Relaxed structures: Sr6Mg2N

One point defect at a time was put into Sr6Mg2N: Sr-on-Mg antisite; Sr vacancy; Sr interstitial. The perfect cell has 36 atoms. Its lattice was held, and the atoms relaxed.

Sr6Mg2N (Fm-3m), relaxed in r2SCAN:
{"group": "Fm-3m", "cell": {"a": 11.093}, "sites": [["Mg", "8c", 0.25, 0.25, 0.25], ["N", "4a", 0, 0, 0], ["Sr", "24e", 0, 0, 0.2347]]}

Sr6Mg2N (Fm-3m), relaxed in PBEsol:
{"group": "Fm-3m", "cell": {"a": 10.921}, "sites": [["Mg", "8c", 0.25, 0.25, 0.25], ["N", "4a", 0, 0, 0], ["Sr", "24e", 0, 0, 0.2357]]}

Sr6Mg2N (Fm-3m), relaxed in r2SCAN+SOC:
{"group": "Fm-3m", "cell": {"a": 11.092}, "sites": [["Mg", "8c", 0.25, 0.25, 0.25], ["N", "4a", 0, 0, 0], ["Sr", "24e", 0, 0, 0.2347]]}

A neutral Sr-on-Mg antisite in Sr6Mg2N (Fm-3m), 36-atom cell, relaxed in r2SCAN:
{"group": "P-43m", "cell": {"a": 11.093}, "sites": [["Mg", "1b", 0.5, 0.5, 0.5], ["Mg", "3c", 0, 0.5, 0.5], ["Mg", "3d", 0, 0, 0.5], ["N", "4e", 0.2527, 0.2527, 0.7473], ["Sr", "1a", 0, 0, 0], ["Sr", "12i", 0.0169, 0.2591, 0.7409], ["Sr", "12i", 0.2528, 0.2528, 0.5135]]}

A neutral Sr-on-Mg antisite in Sr6Mg2N (Fm-3m), 36-atom cell, relaxed in PBEsol:
{"group": "P-43m", "cell": {"a": 10.921}, "sites": [["Mg", "1b", 0.5, 0.5, 0.5], ["Mg", "3c", 0, 0.5, 0.5], ["Mg", "3d", 0, 0, 0.5], ["N", "4e", 0.2525, 0.2525, 0.7475], ["Sr", "1a", 0, 0, 0], ["Sr", "12i", 0.0156, 0.258, 0.742], ["Sr", "12i", 0.2524, 0.2524, 0.5129]]}

A neutral Sr-on-Mg antisite in Sr6Mg2N (Fm-3m), 36-atom cell, relaxed in r2SCAN+SOC:
{"group": "P-43m", "cell": {"a": 11.092}, "sites": [["Mg", "1b", 0.5, 0.5, 0.5], ["Mg", "3c", 0, 0.5, 0.5], ["Mg", "3d", 0, 0, 0.5], ["N", "4e", 0.2527, 0.2527, 0.7473], ["Sr", "1a", 0, 0, 0], ["Sr", "12i", 0.0169, 0.2591, 0.7409], ["Sr", "12i", 0.2527, 0.2527, 0.5135]]}

A neutral Sr vacancy in Sr6Mg2N (Fm-3m), 36-atom cell, relaxed in r2SCAN:
{"group": "P4mm", "cell": {"a": 11.093, "c": 11.093}, "sites": [["Mg", "4d", 0.2399, 0.2399, 0.2526], ["Mg", "4d", 0.2512, 0.2512, 0.7494], ["N", "1a", 0, 0, 0.9966], ["N", "1b", 0.5, 0.5, 0.9795], ["N", "2c", 0, 0.5, 0.498], ["Sr", "1a", 0, 0, 0.2323], ["Sr", "1a", 0, 0, 0.7641], ["Sr", "1b", 0.5, 0.5, 0.7621], ["Sr", "2c", 0, 0.5, 0.264], ["Sr", "2c", 0, 0.5, 0.7343], ["Sr", "4e", 0, 0.2358, 0.9971], ["Sr", "4e", 0, 0.2652, 0.5009], ["Sr", "4f", 0.2348, 0.5, 0.4879], ["Sr", "4f", 0.2776, 0.5, 0.0214]]}

A neutral Sr vacancy in Sr6Mg2N (Fm-3m), 36-atom cell, relaxed in PBEsol:
{"group": "P4mm", "cell": {"a": 10.921, "c": 10.921}, "sites": [["Mg", "4d", 0.2398, 0.2398, 0.2527], ["Mg", "4d", 0.2515, 0.2515, 0.7498], ["N", "1a", 0, 0, 0.997], ["N", "1b", 0.5, 0.5, 0.9787], ["N", "2c", 0, 0.5, 0.4982], ["Sr", "1a", 0, 0, 0.2339], ["Sr", "1a", 0, 0, 0.7635], ["Sr", "1b", 0.5, 0.5, 0.7601], ["Sr", "2c", 0, 0.5, 0.2633], ["Sr", "2c", 0, 0.5, 0.7353], ["Sr", "4e", 0, 0.2367, 0.9974], ["Sr", "4e", 0, 0.2641, 0.5013], ["Sr", "4f", 0.2358, 0.5, 0.4874], ["Sr", "4f", 0.2764, 0.5, 0.0207]]}

A neutral Sr vacancy in Sr6Mg2N (Fm-3m), 36-atom cell, relaxed in r2SCAN+SOC:
{"group": "P4mm", "cell": {"a": 11.092, "c": 11.092}, "sites": [["Mg", "4d", 0.2399, 0.2399, 0.2526], ["Mg", "4d", 0.2512, 0.2512, 0.7493], ["N", "1a", 0, 0, 0.9966], ["N", "1b", 0.5, 0.5, 0.9795], ["N", "2c", 0, 0.5, 0.498], ["Sr", "1a", 0, 0, 0.2323], ["Sr", "1a", 0, 0, 0.7642], ["Sr", "1b", 0.5, 0.5, 0.7621], ["Sr", "2c", 0, 0.5, 0.264], ["Sr", "2c", 0, 0.5, 0.7344], ["Sr", "4e", 0, 0.2359, 0.9971], ["Sr", "4e", 0, 0.2653, 0.5009], ["Sr", "4f", 0.2348, 0.5, 0.488], ["Sr", "4f", 0.2776, 0.5, 0.0213]]}

A neutral Sr interstitial in Sr6Mg2N (Fm-3m), 36-atom cell, relaxed in r2SCAN:
{"group": "Cmm2", "cell": {"a": 15.688, "b": 15.688, "c": 11.093}, "sites": [["Mg", "2a", 0, 0, 0.259], ["Mg", "2a", 0, 0, 0.7521], ["Mg", "2b", 0, 0.5, 0.3612], ["Mg", "2b", 0, 0.5, 0.7596], ["Mg", "4c", 0.25, 0.25, 0.2522], ["Mg", "4c", 0.25, 0.25, 0.7363], ["N", "4d", 0.2482, 0, 0.506], ["N", "4e", 0, 0.2437, 0.0014], ["Sr", "2b", 0, 0.5, 0.0844], ["Sr", "4d", 0.2292, 0.5, 0.2692], ["Sr", "4d", 0.2359, 0, 0.7398], ["Sr", "4e", 0, 0.2306, 0.767], ["Sr", "4e", 0, 0.2687, 0.2353], ["Sr", "8f", 0.1128, 0.1242, 0.0236], ["Sr", "8f", 0.1319, 0.1155, 0.4877], ["Sr", "8f", 0.1362, 0.3423, 0.9694], ["Sr", "8f", 0.1382, 0.3788, 0.524]]}

A neutral Sr interstitial in Sr6Mg2N (Fm-3m), 36-atom cell, relaxed in PBEsol:
{"group": "Cmm2", "cell": {"a": 15.444, "b": 15.444, "c": 10.921}, "sites": [["Mg", "2a", 0, 0, 0.2587], ["Mg", "2a", 0, 0, 0.7507], ["Mg", "2b", 0, 0.5, 0.3665], ["Mg", "2b", 0, 0.5, 0.7606], ["Mg", "4c", 0.25, 0.25, 0.2523], ["Mg", "4c", 0.25, 0.25, 0.7359], ["N", "4d", 0.248, 0, 0.5057], ["N", "4e", 0, 0.242, 0.0003], ["Sr", "2b", 0, 0.5, 0.0876], ["Sr", "4d", 0.2263, 0.5, 0.2686], ["Sr", "4d", 0.233, 0, 0.74], ["Sr", "4e", 0, 0.2278, 0.766], ["Sr", "4e", 0, 0.2718, 0.2352], ["Sr", "8f", 0.1135, 0.1241, 0.0259], ["Sr", "8f", 0.1315, 0.1161, 0.4843], ["Sr", "8f", 0.1356, 0.3432, 0.9671], ["Sr", "8f", 0.138, 0.3781, 0.5272]]}

A neutral Sr interstitial in Sr6Mg2N (Fm-3m), 36-atom cell, relaxed in r2SCAN+SOC:
{"group": "Cmm2", "cell": {"a": 15.687, "b": 15.687, "c": 11.092}, "sites": [["Mg", "2a", 0, 0, 0.2589], ["Mg", "2a", 0, 0, 0.7523], ["Mg", "2b", 0, 0.5, 0.3613], ["Mg", "2b", 0, 0.5, 0.7598], ["Mg", "4c", 0.25, 0.25, 0.2522], ["Mg", "4c", 0.25, 0.25, 0.7364], ["N", "4d", 0.2481, 0, 0.506], ["N", "4e", 0, 0.2436, 0.0014], ["Sr", "2b", 0, 0.5, 0.0846], ["Sr", "4d", 0.2293, 0.5, 0.2692], ["Sr", "4d", 0.2359, 0, 0.7397], ["Sr", "4e", 0, 0.2307, 0.767], ["Sr", "4e", 0, 0.2686, 0.2353], ["Sr", "8f", 0.1128, 0.1242, 0.0235], ["Sr", "8f", 0.1319, 0.1155, 0.4878], ["Sr", "8f", 0.1361, 0.3423, 0.9695], ["Sr", "8f", 0.1382, 0.3788, 0.524]]}
